Relaxed structures: P-3m1 ZrTe2(0001) on P4/mmm CoPt(101)

6 cells of ZrTe2(0001) on 7 of CoPt(101), with [1-100] along [12-1]; the film is strained by +2.3% and +1.1% in the plane and −2.1% along its normal. The learned potential PET-MAD placed the film on the substrate, for up to three pairs of terminations. DFT then relaxed up to 6 Å on each side of the interface, with the rest of the substrate held and the rest of the film rigid, and the same atoms of each slab alone.

The interface (42 Co, 42 Pt, 24 Te and 12 Zr atoms), relaxed in r2SCAN+rVV10:
120
Lattice="-5.3438 4.573 0 -8.0157 -9.1459 0 0 0 38.4" pbc="T T F"
Co -8.016 -7.806 7.566
Pt -12.024 -5.519 7.566
Pt -9.352 -5.519 7.566
Pt -6.68 -5.519 7.566
Co -10.688 -3.233 7.566
Co -8.016 -3.233 7.566
Co -5.344 -3.233 7.566
Pt -9.352 -0.946 7.566
Pt -6.68 -0.946 7.566
Pt -4.008 -0.946 7.566
Pt -1.336 -0.946 7.566
Co -8.016 1.34 7.566
Co -5.344 1.34 7.566
Co -2.672 1.34 7.566
Co -10.688 -6.245 9.734
Co -8.016 -6.245 9.734
Pt -12.024 -3.958 9.734
Pt -9.352 -3.958 9.734
Pt -6.68 -3.958 9.734
Pt -4.008 -3.958 9.734
Co -10.688 -1.672 9.734
Co -8.016 -1.672 9.734
Co -5.344 -1.672 9.734
Co -2.672 -1.672 9.734
Pt -6.68 0.615 9.734
Pt -4.008 0.615 9.734
Pt -1.336 0.615 9.734
Co -5.344 2.901 9.734
Pt -9.352 -6.97 11.903
Pt -6.68 -6.97 11.903
Co -10.688 -4.683 11.903
Co -8.016 -4.683 11.903
Co -5.344 -4.683 11.903
Pt -9.352 -2.397 11.903
Pt -6.68 -2.397 11.903
Pt -4.008 -2.397 11.903
Co -8.016 -0.11 11.903
Co -5.344 -0.11 11.903
Co -2.672 -0.11 11.903
Pt -6.68 2.176 11.903
Pt -4.008 2.176 11.903
Co -5.344 4.463 11.903
Co -10.687 -3.141 14.041
Co -5.34 1.437 14.05
Co -8.003 -7.703 14.058
Pt -12.019 -5.421 14.064
Pt -9.348 -5.418 14.064
Pt -6.676 -5.411 14.074
Co -8.009 -3.126 14.054
Co -5.351 -3.134 14.056
Pt -9.354 -0.841 14.063
Pt -6.679 -0.837 14.07
Pt -4.007 -0.844 14.055
Pt -1.333 -0.834 14.059
Co -8.004 1.436 14.053
Co -2.673 1.442 14.054
Co -10.656 -6.163 16.247
Pt -12.011 -3.851 16.2
Pt -4.001 -3.852 16.202
Pt -9.35 -3.841 16.191
Pt -6.682 -3.837 16.23
Co -8.01 -1.593 16.24
Co -5.336 -1.586 16.239
Co -2.674 -1.59 16.209
Pt -6.677 0.736 16.221
Pt -4.005 0.733 16.194
Pt -1.336 0.72 16.202
Co -5.342 2.992 16.239
Co -8.01 -6.144 16.253
Co -10.692 -1.579 16.267
Co -10.719 -4.653 18.279
Co -8.014 -4.617 18.333
Co -5.321 -4.619 18.285
Co -2.725 -0.051 18.29
Co -8.058 -0.048 18.316
Co -5.375 -0.039 18.314
Co -5.329 4.51 18.268
Pt -9.354 -6.89 18.427
Pt -6.679 -6.858 18.415
Pt -9.362 -2.317 18.391
Pt -6.686 -2.279 18.414
Pt -4.004 -2.287 18.38
Pt -6.7 2.32 18.39
Pt -4.02 2.258 18.389
Te -8.046 -7.66 20.81
Te -9.351 -3.864 20.787
Te -2.678 -1.528 20.808
Te -6.672 -0.769 20.783
Te -5.339 -4.606 20.853
Te -4.016 2.287 20.977
Zr -9.754 -6.152 22.645
Zr -7.133 -3.103 22.568
Zr -11.127 -2.354 22.573
Zr -4.475 -0.02 22.637
Zr -8.499 0.747 22.596
Zr -5.793 3.816 22.663
Te -7.528 -5.373 24.302
Te -11.561 -4.614 24.322
Te -4.931 -2.34 24.302
Te -8.909 -1.568 24.271
Te -2.255 0.718 24.349
Te -6.268 1.478 24.311
Te -8.034 -7.663 27.508
Te -5.363 -4.614 27.508
Te -9.37 -3.852 27.508
Te -2.691 -1.566 27.508
Te -6.699 -0.804 27.508
Te -4.027 2.245 27.508
Zr -9.819 -6.139 29.24
Zr -7.147 -3.09 29.24
Zr -11.154 -2.328 29.24
Zr -4.475 -0.041 29.24
Zr -8.483 0.721 29.24
Zr -5.811 3.769 29.24
Te -7.598 -5.389 30.974
Te -11.605 -4.627 30.974
Te -4.926 -2.34 30.974
Te -8.934 -1.578 30.974
Te -2.254 0.708 30.974
Te -6.262 1.471 30.974

The strained slab of P-3m1 ZrTe2(0001) alone (24 Te and 12 Zr atoms), relaxed in r2SCAN+rVV10:
36
Lattice="-5.3438 4.573 0 -8.0157 -9.1459 0 0 0 24" pbc="T T F"
Te -8.019 -7.654 6.914
Te -5.349 -4.603 6.915
Te -9.356 -3.843 6.914
Te -2.677 -1.556 6.915
Te -6.684 -0.793 6.912
Te -4.013 2.254 6.913
Zr -9.804 -6.142 8.645
Zr -7.132 -3.094 8.647
Zr -11.135 -2.326 8.648
Zr -4.46 -0.045 8.647
Zr -8.462 0.721 8.648
Zr -5.793 3.771 8.648
Te -7.58 -5.377 10.378
Te -11.588 -4.615 10.377
Te -4.909 -2.329 10.377
Te -8.915 -1.566 10.379
Te -2.236 0.72 10.377
Te -6.244 1.482 10.379
Te -8.021 -7.676 13.621
Te -5.349 -4.628 13.621
Te -9.357 -3.865 13.621
Te -2.678 -1.579 13.621
Te -6.685 -0.817 13.621
Te -4.013 2.232 13.621
Zr -9.805 -6.152 15.353
Zr -7.133 -3.103 15.353
Zr -11.141 -2.341 15.353
Zr -4.461 -0.055 15.353
Zr -8.469 0.707 15.353
Zr -5.797 3.756 15.353
Te -7.584 -5.402 17.087
Te -11.592 -4.64 17.087
Te -4.912 -2.353 17.087
Te -8.92 -1.591 17.087
Te -2.241 0.695 17.087
Te -6.248 1.457 17.087
